Relaxed crystal structures

AgPbBiTe3 (Imm2), relaxed in r2SCAN+rVV10:
{"group": "Imm2", "cell": {"a": 4.437, "b": 6.281, "c": 13.234}, "sites": [["Ag", "2a", 0, 0, 0], ["Pb", "2a", 0, 0, 0.329], ["Bi", "2a", 0, 0, 0.6738], ["Te", "2b", 0, 0.5, 0.0097], ["Te", "2b", 0, 0.5, 0.3451], ["Te", "2b", 0, 0.5, 0.6565]]}

NaPbBiTe3 (Imm2), relaxed in r2SCAN+rVV10:
{"group": "Imm2", "cell": {"a": 4.486, "b": 6.355, "c": 13.798}, "sites": [["Na", "2a", 0, 0, 0], ["Pb", "2a", 0, 0, 0.3314], ["Bi", "2a", 0, 0, 0.6667], ["Te", "2b", 0, 0.5, 0.0098], ["Te", "2b", 0, 0.5, 0.3278], ["Te", "2b", 0, 0.5, 0.6699]]}

NaPbSbTe3 (Cm), relaxed in r2SCAN+rVV10:
{"group": "Im", "cell": {"a": 6.365, "b": 4.442, "c": 13.714, "beta": 90.76}, "sites": [["Na", "2a", 0, 0, 0], ["Pb", "2a", 0, 0, 0.3361], ["Sb", "2a", 0.0227, 0, 0.6683], ["Te", "2a", 0.4987, 0, 0.0138], ["Te", "2a", 0.4905, 0, 0.3253], ["Te", "2a", 0.4749, 0, 0.6705]]}

NaCaSbTe3 (Cm), relaxed in r2SCAN+rVV10:
{"group": "Im", "cell": {"a": 6.362, "b": 4.426, "c": 13.577, "beta": 90.57}, "sites": [["Na", "2a", 0, 0, 0], ["Ca", "2a", 0.9881, 0, 0.334], ["Sb", "2a", 0.0299, 0, 0.6639], ["Te", "2a", 0.4985, 0, 0.0016], ["Te", "2a", 0.4905, 0, 0.3188], ["Te", "2a", 0.4732, 0, 0.6685]]}

NaPbSbTe3 (Pmn21), relaxed in r2SCAN+rVV10:
{"group": "Pmn2_1", "cell": {"a": 4.441, "b": 6.36, "c": 13.719}, "sites": [["Na", "2a", 0, 0.2488, 0], ["Pb", "2a", 0, 0.2604, 0.3362], ["Sb", "2a", 0, 0.2705, 0.6684], ["Te", "2a", 0, 0.7491, 0.0142], ["Te", "2a", 0, 0.7665, 0.3254], ["Te", "2a", 0, 0.7237, 0.6707]]}

NaPbAsTe3 (Cm), relaxed in r2SCAN+rVV10:
{"group": "Im", "cell": {"a": 6.326, "b": 4.307, "c": 13.574, "beta": 91.19}, "sites": [["Na", "2a", 0, 0, 0], ["Pb", "2a", -0.0018, 0, 0.3442], ["As", "2a", 0.039, 0, 0.672], ["Te", "2a", 0.4983, 0, 0.0281], ["Te", "2a", 0.4845, 0, 0.3196], ["Te", "2a", 0.4598, 0, 0.6756]]}

NaPbSbTe3 (Cc), relaxed in r2SCAN+rVV10:
{"group": "Cc", "cell": {"a": 14.407, "b": 6.372, "c": 8.891, "beta": 107.95}, "sites": [["Na", "4a", 0, 0.0044, 0], ["Pb", "4a", 0.337, -0.0055, 0.1685], ["Sb", "4a", 0.6691, 0.0321, 0.3349], ["Te", "4a", 0.0152, 0.504, 0.0071], ["Te", "4a", 0.3264, 0.4969, 0.1631], ["Te", "4a", 0.6702, 0.4832, 0.3348]]}

LiPbSbTe3 (Cm), relaxed in r2SCAN:
{"group": "Im", "cell": {"a": 6.359, "b": 4.419, "c": 13.372, "beta": 90.11}, "sites": [["Li", "2a", 0, 0, 0], ["Pb", "2a", -0.0087, 0, 0.3275], ["Sb", "2a", 0.0092, 0, 0.6649], ["Te", "2a", 0.4695, 0, 0.0066], ["Te", "2a", 0.4805, 0, 0.3284], ["Te", "2a", 0.4598, 0, 0.6527]]}

NaPbBiTe3 (Cm), relaxed in r2SCAN+rVV10:
{"group": "Im", "cell": {"a": 6.402, "b": 4.49, "c": 13.77, "beta": 90.39}, "sites": [["Na", "2a", 0, 0, 0], ["Pb", "2a", 0.0023, 0, 0.333], ["Bi", "2a", 0.0218, 0, 0.6673], ["Te", "2a", 0.4985, 0, 0.0096], ["Te", "2a", 0.494, 0, 0.328], ["Te", "2a", 0.4904, 0, 0.6698]]}

NaPbBiTe3 (Cm), relaxed in r2SCAN:
{"group": "Im", "cell": {"a": 6.463, "b": 4.521, "c": 13.904, "beta": 90.53}, "sites": [["Na", "2a", 0, 0, 0], ["Pb", "2a", 0.0023, 0, 0.3334], ["Bi", "2a", 0.024, 0, 0.6669], ["Te", "2a", 0.4983, 0, 0.0104], ["Te", "2a", 0.4909, 0, 0.3262], ["Te", "2a", 0.4855, 0, 0.6717]]}
